Relaxed structures: Fm-3m TmN(100) on P42/mnm TiO2(100)

6 cells of TmN(100) on 5 of TiO2(100), with [01-3] along [012]; the film is strained by +1.2% and −2.1% in the plane and +0.4% along its normal. The learned potential PET-MAD placed the film on the substrate, for up to three pairs of terminations. DFT then relaxed up to 6 Å on each side of the interface, with the rest of the substrate held and the rest of the film rigid, and the same atoms of each slab alone.

The interface (60 N, 80 O, 40 Ti and 60 Tm atoms), relaxed in r2SCAN+rVV10:
240
Lattice="-5.9148 4.5875 0 -2.9574 -9.175 0 0 0 56" pbc="T T F"
O -2.959 -7.46 6.838
O -5.917 -2.873 6.838
O -2.959 -2.873 6.838
O -5.917 1.715 6.838
O -2.959 1.715 6.838
Ti -4.44 -6.964 7.813
Ti -7.397 -2.377 7.813
Ti -4.44 -2.376 7.813
Ti -1.482 -2.377 7.813
Ti -4.44 2.211 7.813
O -5.912 -5.762 8.595
O -2.955 -5.762 8.595
O -5.912 -1.175 8.595
O -2.955 -1.175 8.595
O -5.912 3.413 8.595
O -7.393 -3.583 9.181
O -4.435 -3.583 9.181
O -1.478 -3.583 9.181
O -4.435 1.005 9.181
O -1.478 1.005 9.181
Ti -5.925 -4.62 10.055
Ti -2.967 -4.62 10.055
Ti -5.925 -0.033 10.055
Ti -2.967 -0.033 10.055
Ti -5.925 4.555 10.055
O -7.394 -5.435 10.95
O -4.437 -5.435 10.95
O -7.394 -0.848 10.95
O -4.437 -0.848 10.95
O -1.479 -0.848 10.95
O -2.957 -7.725 11.464
O -5.914 -3.138 11.464
O -2.957 -3.138 11.464
O -5.914 1.45 11.464
O -2.957 1.45 11.464
Ti -4.436 -6.881 12.368
Ti -7.394 -2.294 12.368
Ti -4.436 -2.294 12.368
Ti -1.479 -2.294 12.368
Ti -4.436 2.294 12.368
O -5.915 -5.983 13.266
O -2.957 -5.983 13.266
O -5.915 -1.396 13.266
O -2.957 -1.396 13.266
O -5.915 3.192 13.266
O -7.393 -3.69 13.764
O -4.436 -3.689 13.764
O -1.479 -3.689 13.764
O -4.436 0.898 13.764
O -1.479 0.898 13.764
Ti -5.915 -4.588 14.662
Ti -2.957 -4.588 14.662
Ti -5.915 0 14.662
Ti -2.957 0 14.662
Ti 0 0 14.662
O -7.393 -5.485 15.56
O -4.436 -5.485 15.56
O -7.393 -0.898 15.56
O -4.436 -0.898 15.56
O -1.479 -0.898 15.56
O -2.957 -7.779 16.058
O -5.915 -3.192 16.058
O -2.957 -3.192 16.058
O -5.915 1.396 16.058
O -2.957 1.396 16.058
Ti -4.436 -6.881 16.956
Ti -7.394 -2.294 16.956
Ti -4.436 -2.294 16.956
Ti -1.479 -2.294 16.956
Ti -4.436 2.294 16.956
O -5.915 -5.983 17.854
O -2.957 -5.983 17.854
O -5.915 -1.396 17.854
O -2.957 -1.396 17.854
O -5.915 3.192 17.854
O -7.393 -3.69 18.352
O -4.436 -3.689 18.352
O -1.479 -3.689 18.352
O -4.436 0.898 18.352
O -1.479 0.898 18.352
Ti -5.915 -4.588 19.25
Ti -2.957 -4.588 19.25
Ti -5.915 0 19.25
Ti -2.957 0 19.25
Ti 0 0 19.25
O -4.436 -5.454 20.137
O -7.408 -5.457 20.179
O -7.387 -0.868 20.17
O -4.433 -0.869 20.166
O -1.478 -0.865 20.205
O -2.926 -7.743 20.648
O -5.916 -3.164 20.688
O -2.929 -3.165 20.701
O -5.935 1.403 20.724
O -3.002 1.425 20.651
Ti -4.454 -6.929 21.492
Ti -7.383 -2.285 21.51
Ti -4.413 -2.287 21.55
Ti -1.479 -2.282 21.598
Ti -4.464 2.281 21.567
O -5.897 -5.888 22.414
O -2.994 -5.89 22.41
O -5.905 -1.28 22.477
O -2.941 -1.29 22.537
O -5.929 3.283 22.538
O -1.479 1.045 22.895
O -4.416 -3.508 22.971
O -7.409 -3.455 23.062
O -4.421 1.087 23.071
O -1.49 -3.526 23.169
Ti -5.91 -4.612 23.699
Ti -2.98 -4.702 23.758
Ti -8.81 -4.588 23.831
Ti -2.971 0.033 23.793
Ti -5.984 -0.137 23.886
O -7.311 -5.232 24.778
O -7.479 -0.86 24.765
O -4.496 -5.035 24.853
O -4.423 -0.586 24.861
O -1.423 -0.131 24.967
Tm -5.876 -5.145 27.055
Tm -7.388 -2.045 27.158
Tm -4.402 -0.554 27.164
Tm -1.439 0.962 27.178
Tm -5.896 2.531 27.236
N -3.661 -5.948 27.35
N -8.112 -4.296 27.32
Tm -2.938 -3.597 27.284
N -5.173 -2.849 27.271
N -6.595 0.303 27.299
N -3.654 1.749 27.259
N -2.222 -1.389 27.367
Tm -3.685 -5.904 29.582
N -5.892 -5.132 29.588
Tm -8.092 -4.356 29.57
N -2.942 -3.612 29.577
Tm -5.169 -2.843 29.567
N -7.358 -2.051 29.58
Tm -2.2 -1.29 29.601
N -4.415 -0.541 29.606
Tm -6.613 0.214 29.584
N -1.461 0.973 29.597
Tm -3.66 1.76 29.563
N -5.875 2.529 29.566
N -3.671 -5.893 31.978
Tm -5.889 -5.128 31.978
N -8.107 -4.364 31.978
Tm -2.932 -3.599 31.978
N -5.15 -2.835 31.978
Tm -7.368 -2.07 31.978
N -2.192 -1.306 31.978
Tm -4.41 -0.541 31.978
N -6.629 0.224 31.978
Tm -1.453 0.988 31.978
N -3.671 1.753 31.978
Tm -5.889 2.517 31.978
Tm -3.671 -5.893 34.375
N -5.889 -5.128 34.375
Tm -8.107 -4.364 34.375
N -2.932 -3.599 34.375
Tm -5.15 -2.835 34.375
N -7.368 -2.07 34.375
Tm -2.192 -1.306 34.375
N -4.41 -0.541 34.375
Tm -6.629 0.224 34.375
N -1.453 0.988 34.375
Tm -3.671 1.753 34.375
N -5.889 2.517 34.375
N -3.671 -5.893 36.772
Tm -5.889 -5.128 36.772
N -8.107 -4.364 36.772
Tm -2.932 -3.599 36.772
N -5.15 -2.835 36.772
Tm -7.368 -2.07 36.772
N -2.192 -1.306 36.772
Tm -4.41 -0.541 36.772
N -6.629 0.224 36.772
Tm -1.453 0.988 36.772
N -3.671 1.753 36.772
Tm -5.889 2.517 36.772
Tm -3.671 -5.893 39.169
N -5.889 -5.128 39.169
Tm -8.107 -4.364 39.169
N -2.932 -3.599 39.169
Tm -5.15 -2.835 39.169
N -7.368 -2.07 39.169
Tm -2.192 -1.306 39.169
N -4.41 -0.541 39.169
Tm -6.629 0.224 39.169
N -1.453 0.988 39.169
Tm -3.671 1.753 39.169
N -5.889 2.517 39.169
N -3.671 -5.893 41.565
Tm -5.889 -5.128 41.565
N -8.107 -4.364 41.565
Tm -2.932 -3.599 41.565
N -5.15 -2.835 41.565
Tm -7.368 -2.07 41.565
N -2.192 -1.306 41.565
Tm -4.41 -0.541 41.565
N -6.629 0.224 41.565
Tm -1.453 0.988 41.565
N -3.671 1.753 41.565
Tm -5.889 2.517 41.565
Tm -3.671 -5.893 43.962
N -5.889 -5.128 43.962
Tm -8.107 -4.364 43.962
N -2.932 -3.599 43.962
Tm -5.15 -2.835 43.962
N -7.368 -2.07 43.962
Tm -2.192 -1.306 43.962
N -4.41 -0.541 43.962
Tm -6.629 0.224 43.962
N -1.453 0.988 43.962
Tm -3.671 1.753 43.962
N -5.889 2.517 43.962
N -3.672 -5.894 46.475
Tm -5.889 -5.13 46.457
N -8.108 -4.365 46.475
Tm -2.932 -3.6 46.457
N -5.151 -2.836 46.475
Tm -7.368 -2.071 46.457
N -2.193 -1.306 46.475
Tm -4.41 -0.542 46.457
N -6.629 0.223 46.475
Tm -1.453 0.987 46.457
N -3.672 1.752 46.475
Tm -5.889 2.516 46.457
N -5.89 -5.132 48.829
N -2.933 -3.603 48.829
N -7.369 -2.074 48.829
N -4.412 -0.545 48.829
N -1.454 0.984 48.829
N -5.89 2.514 48.829
Tm -3.671 -5.897 48.885
Tm -8.108 -4.368 48.885
Tm -5.15 -2.839 48.885
Tm -2.193 -1.309 48.885
Tm -6.629 0.22 48.885
Tm -3.671 1.749 48.885

The strained slab of Fm-3m TmN(100) alone (60 N and 60 Tm atoms), relaxed in r2SCAN+rVV10:
120
Lattice="-5.9148 4.5875 0 -2.9574 -9.175 0 0 0 35.84" pbc="T T F"
N -3.681 -5.861 7.235
Tm -5.899 -5.097 7.2
N -8.118 -4.332 7.235
Tm -2.942 -3.568 7.2
N -5.16 -2.803 7.235
Tm -7.378 -2.038 7.2
N -2.203 -1.274 7.235
Tm -4.421 -0.509 7.2
N -6.639 0.255 7.235
Tm -1.463 1.02 7.2
N -3.681 1.785 7.235
Tm -5.899 2.549 7.2
Tm -3.682 -5.861 9.533
N -5.899 -5.096 9.516
Tm -8.117 -4.332 9.533
N -2.942 -3.567 9.516
Tm -5.16 -2.803 9.533
N -7.378 -2.038 9.516
Tm -2.203 -1.274 9.533
N -4.421 -0.509 9.516
Tm -6.639 0.255 9.533
N -1.463 1.021 9.516
Tm -3.682 1.784 9.533
N -5.899 2.55 9.516
N -3.681 -5.861 11.927
Tm -5.899 -5.096 11.927
N -8.117 -4.332 11.927
Tm -2.942 -3.567 11.927
N -5.16 -2.803 11.927
Tm -7.378 -2.038 11.927
N -2.203 -1.273 11.927
Tm -4.421 -0.509 11.927
N -6.639 0.256 11.927
Tm -1.463 1.02 11.927
N -3.681 1.785 11.927
Tm -5.899 2.55 11.927
Tm -3.681 -5.861 14.324
N -5.899 -5.096 14.324
Tm -8.117 -4.332 14.324
N -2.942 -3.567 14.324
Tm -5.16 -2.803 14.324
N -7.378 -2.038 14.324
Tm -2.203 -1.273 14.324
N -4.421 -0.509 14.324
Tm -6.639 0.256 14.324
N -1.463 1.02 14.324
Tm -3.681 1.785 14.324
N -5.899 2.55 14.324
N -3.681 -5.861 16.721
Tm -5.899 -5.096 16.721
N -8.117 -4.332 16.721
Tm -2.942 -3.567 16.721
N -5.16 -2.803 16.721
Tm -7.378 -2.038 16.721
N -2.203 -1.273 16.721
Tm -4.421 -0.509 16.721
N -6.639 0.256 16.721
Tm -1.463 1.02 16.721
N -3.681 1.785 16.721
Tm -5.899 2.55 16.721
Tm -3.681 -5.861 19.117
N -5.899 -5.096 19.117
Tm -8.117 -4.332 19.117
N -2.942 -3.567 19.117
Tm -5.16 -2.803 19.117
N -7.378 -2.038 19.117
Tm -2.203 -1.273 19.117
N -4.421 -0.509 19.117
Tm -6.639 0.256 19.117
N -1.463 1.02 19.117
Tm -3.681 1.785 19.117
N -5.899 2.55 19.117
N -3.681 -5.861 21.514
Tm -5.899 -5.096 21.514
N -8.117 -4.332 21.514
Tm -2.942 -3.567 21.514
N -5.16 -2.803 21.514
Tm -7.378 -2.038 21.514
N -2.203 -1.273 21.514
Tm -4.421 -0.509 21.514
N -6.639 0.256 21.514
Tm -1.463 1.02 21.514
N -3.681 1.785 21.514
Tm -5.899 2.55 21.514
Tm -3.681 -5.861 23.911
N -5.899 -5.096 23.911
Tm -8.117 -4.332 23.911
N -2.942 -3.567 23.911
Tm -5.16 -2.803 23.911
N -7.378 -2.038 23.911
Tm -2.203 -1.273 23.911
N -4.421 -0.509 23.911
Tm -6.639 0.256 23.911
N -1.463 1.02 23.911
Tm -3.681 1.785 23.911
N -5.899 2.55 23.911
N -3.682 -5.862 26.424
Tm -5.899 -5.097 26.406
N -8.118 -4.333 26.424
Tm -2.942 -3.568 26.406
N -5.161 -2.803 26.424
Tm -7.378 -2.039 26.406
N -2.203 -1.274 26.424
Tm -4.42 -0.51 26.406
N -6.64 0.255 26.424
Tm -1.463 1.019 26.406
N -3.682 1.784 26.424
Tm -5.899 2.548 26.406
Tm -3.682 -5.865 28.833
N -5.9 -5.1 28.778
Tm -8.118 -4.336 28.833
N -2.943 -3.571 28.778
Tm -5.16 -2.807 28.833
N -7.379 -2.042 28.778
Tm -2.203 -1.277 28.833
N -4.422 -0.513 28.778
Tm -6.639 0.252 28.833
N -1.464 1.016 28.778
Tm -3.682 1.781 28.833
N -5.9 2.546 28.778
